Relaxed crystal structures

BeIn2Se4 (I-42m), relaxed in r2SCAN:
{"group": "I-42m", "cell": {"a": 5.828, "c": 10.774}, "sites": [["Be", "2a", 0, 0, 0], ["In", "4d", 0, 0.5, 0.25], ["Se", "8i", 0.2385, 0.2385, 0.1025]]}

NaInSe2 (R-3m), relaxed in r2SCAN:
{"group": "R-3m", "cell": {"a": 3.997, "c": 20.879}, "sites": [["In", "3a", 0, 0, 0], ["Na", "3b", 0, 0, 0.5], ["Se", "6c", 0, 0, 0.2594]]}

In2Se3 (R-3m), relaxed in r2SCAN:
{"group": "R-3m", "cell": {"a": 3.975, "c": 29.06}, "sites": [["In", "6c", 0, 0, 0.3976], ["Se", "3a", 0, 0, 0], ["Se", "6c", 0, 0, 0.2235]]}

TlInSe2 (R-3m), relaxed in r2SCAN:
{"group": "R-3m", "cell": {"a": 4.045, "c": 23.082}, "sites": [["In", "3a", 0, 0, 0], ["Tl", "3b", 0, 0, 0.5], ["Se", "6c", 0, 0, 0.2674]]}

BiInSe2 (R-3m), relaxed in r2SCAN:
{"group": "R-3m", "cell": {"a": 4.28, "c": 21.727}, "sites": [["Bi", "3a", 0, 0, 0], ["In", "3b", 0, 0, 0.5], ["Se", "6c", 0, 0, 0.2561]]}

Pb3In2Se6 (C2/m), relaxed in r2SCAN:
{"group": "C2/m", "cell": {"a": 7.305, "b": 12.48, "c": 7.23, "beta": 109.21}, "sites": [["In", "4g", 0, 0.1641, 0], ["Pb", "2c", 0, 0, 0.5], ["Pb", "4h", 0, 0.6632, 0.5], ["Se", "4i", 0.2211, 0, 0.2134], ["Se", "8j", 0.2537, 0.322, 0.2305]]}

TlInSe2 (I4/mcm), relaxed in r2SCAN:
{"group": "I4/mcm", "cell": {"a": 8.178, "c": 6.903}, "sites": [["Tl", "4a", 0, 0, 0.25], ["In", "4b", 0, 0.5, 0.25], ["Se", "8h", 0.1708, 0.6708, 0]]}

InIrSe (Pmn21), relaxed in PBE:
{"group": "Pmn2_1", "cell": {"a": 3.095, "b": 5.97, "c": 6.622}, "sites": [["Ir", "2a", 0, 0.7128, 0], ["In", "2a", 0, 0.9372, 0.3474], ["Se", "2a", 0, 0.5725, 0.6303]]}

TlInSe2 (P63/mmc), relaxed in r2SCAN:
{"group": "P6_3/mmc", "cell": {"a": 4.034, "c": 15.444}, "sites": [["In", "2a", 0, 0, 0], ["Tl", "2d", "1/3", "2/3", 0.75], ["Se", "4f", "1/3", "2/3", 0.0988]]}

AgInSe2 (R-3m), relaxed in r2SCAN:
{"group": "R-3m", "cell": {"a": 3.964, "c": 19.891}, "sites": [["In", "3a", 0, 0, 0], ["Ag", "3b", 0, 0, 0.5], ["Se", "6c", 0, 0, 0.2536]]}

BiInSe3 (R3m), relaxed in r2SCAN:
{"group": "R3m", "cell": {"a": 4.066, "c": 29.679}, "sites": [["In", "3a", 0, 0, 0.396], ["Bi", "3a", 0, 0, 0.6015], ["Se", "3a", 0, 0, 0.0027], ["Se", "3a", 0, 0, 0.7731], ["Se", "3a", 0, 0, 0.2149]]}

InSbSe3 (R3m), relaxed in r2SCAN:
{"group": "R3m", "cell": {"a": 4.02, "c": 29.335}, "sites": [["In", "3a", 0, 0, 0.3962], ["Sb", "3a", 0, 0, 0.6031], ["Se", "3a", 0, 0, 0.0018], ["Se", "3a", 0, 0, 0.7746], ["Se", "3a", 0, 0, 0.2177]]}
